Relaxed surfaces of La2Rh2Sn (P4/mbm)

Miller indices refer to the conventional cell with roughly a = 7.6 Å, c = 3.9 Å. A slab's termination, or an adsorbate's site, needn't be the most stable one. Unless it was free, the lattice is the bulk crystal's, which may come from another functional.

A (001) slab (12 La, 12 Rh and 6 Sn atoms), relaxed in r2SCAN:
30
Lattice="7.632 0 0 0 7.632 0 0 0 27.6247" pbc="T T F"
La 7.152 3.343 8.214
La 3.306 7.126 8.518
Rh 1.481 5.304 9.229
Sn 7.526 0.024 9.516
Rh 1.472 2.302 9.511
Sn 3.833 3.715 9.517
Rh 6.11 5.296 9.51
Rh 4.858 1.047 9.573
La 6.28 2.47 11.787
La 2.478 1.326 11.88
La 1.245 5.068 11.893
La 5.135 6.3 11.88
Rh 4.854 1.044 13.84
Rh 1.036 2.769 13.801
Sn 3.807 3.813 13.8
Rh 6.578 4.857 13.8
Rh 2.76 6.582 13.761
Sn 7.623 7.629 13.8
La 2.479 1.326 15.721
La 6.369 2.559 15.708
La 5.137 6.301 15.721
La 1.334 5.156 15.813
Rh 2.756 6.579 18.028
Rh 1.504 2.331 18.09
Sn 3.781 3.911 18.083
Rh 6.142 5.325 18.09
Sn 0.088 7.602 18.085
Rh 6.133 2.322 18.372
La 4.308 0.5 19.082
La 0.463 4.283 19.387

A (001) slab (12 La, 12 Rh and 6 Sn atoms), relaxed in r2SCAN with the first 10 atoms held:
30
Lattice="7.632 0 0 0 7.632 0 0 0 25.6273" pbc="T T F"
Sn 0 0 11.815
Rh 4.858 1.042 11.815
Rh 1.042 2.774 11.815
Sn 3.816 3.816 11.815
Rh 6.59 4.858 11.815
Rh 2.774 6.59 11.815
La 2.495 1.321 13.812
La 6.311 2.495 13.812
La 1.321 5.137 13.812
La 5.137 6.311 13.812
Sn 0 0 7.823
Sn 3.816 3.816 7.823
Rh 4.846 1.03 7.97
Rh 1.03 2.786 7.97
Rh 6.602 4.846 7.97
Rh 2.786 6.602 7.97
La 2.489 1.327 9.777
La 6.305 2.489 9.777
La 1.327 5.143 9.777
La 5.143 6.305 9.777
Sn 0 0 15.848
Sn 3.816 3.816 15.848
Rh 4.828 1.012 16.07
Rh 1.012 2.804 16.07
Rh 6.62 4.828 16.07
Rh 2.804 6.62 16.07
La 2.434 1.382 17.69
La 6.25 2.434 17.69
La 1.382 5.198 17.69
La 5.198 6.25 17.69

A (201) slab (16 La, 16 Rh and 8 Sn atoms), relaxed in r2SCAN:
40
Lattice="7.632 0 0 0 11.0492 0 0 0 25.4257" pbc="T T F"
La 5.009 3.599 8.149
La 6.439 9.124 8.149
Rh 6.464 1.092 8.338
Rh 4.984 6.617 8.338
Sn 3.8 0.353 8.686
Sn 0.016 5.878 8.686
La 1.194 2.671 8.929
La 2.622 8.196 8.929
Rh 2.761 4.915 9.18
Rh 1.055 10.439 9.18
Rh 6.536 3.915 10.399
Rh 4.912 9.44 10.399
La 6.289 0.838 11.005
La 5.159 6.362 11.005
Sn 3.796 3.206 11.239
Sn 0.02 8.731 11.239
La 1.378 5.505 11.775
La 2.438 11.03 11.775
Rh 1.102 2.523 11.88
Rh 2.714 8.048 11.88
Rh 4.918 1.125 13.545
Rh 6.53 6.649 13.545
La 6.254 3.667 13.651
La 5.194 9.192 13.651
Sn 7.612 0.442 14.187
Sn 3.836 5.966 14.187
La 2.473 2.81 14.421
La 1.343 8.335 14.421
Rh 1.096 5.257 15.027
Rh 2.72 10.782 15.027
Rh 4.871 4.258 16.246
Rh 6.577 9.782 16.246
La 5.01 0.976 16.496
La 6.438 6.501 16.496
Sn 7.616 3.295 16.74
Sn 3.832 8.819 16.74
Rh 2.648 2.556 17.088
Rh 1.168 8.08 17.088
La 1.193 0.049 17.277
La 2.623 5.573 17.277

A (110) slab (12 La, 12 Rh and 6 Sn atoms), relaxed in r2SCAN with the first 12 atoms held:
30
Lattice="3.9949 0 0 0 10.7932 0 0 0 31.4361" pbc="T T F"
Rh 0 8.095 12.823
La 1.997 2.698 13.217
Sn 0 0 14.047
Sn 0 5.397 14.047
La 1.997 8.095 14.877
Rh 0 2.698 15.271
La 1.997 0.83 16.745
La 1.997 4.566 16.745
Rh 0 6.621 16.745
Rh 0 9.569 16.745
Rh 0 2.698 18.219
La 1.997 8.095 18.613
La 1.997 8.095 7.833
Sn 0 5.435 8.732
Sn 0 10.755 8.732
La 1.997 2.698 9.353
Rh 0 8.095 9.609
Rh 0 1.293 11.144
Rh 0 4.103 11.144
La 1.997 6.194 11.406
La 1.997 9.996 11.406
Sn 0 0.002 19.48
Sn 0 5.394 19.48
La 1.997 2.698 20.329
Rh 0 8.095 20.467
Rh 0 1.263 21.87
Rh 0 4.133 21.87
La 1.997 6.105 22.349
La 1.997 10.085 22.349
Rh 0 8.095 23.042
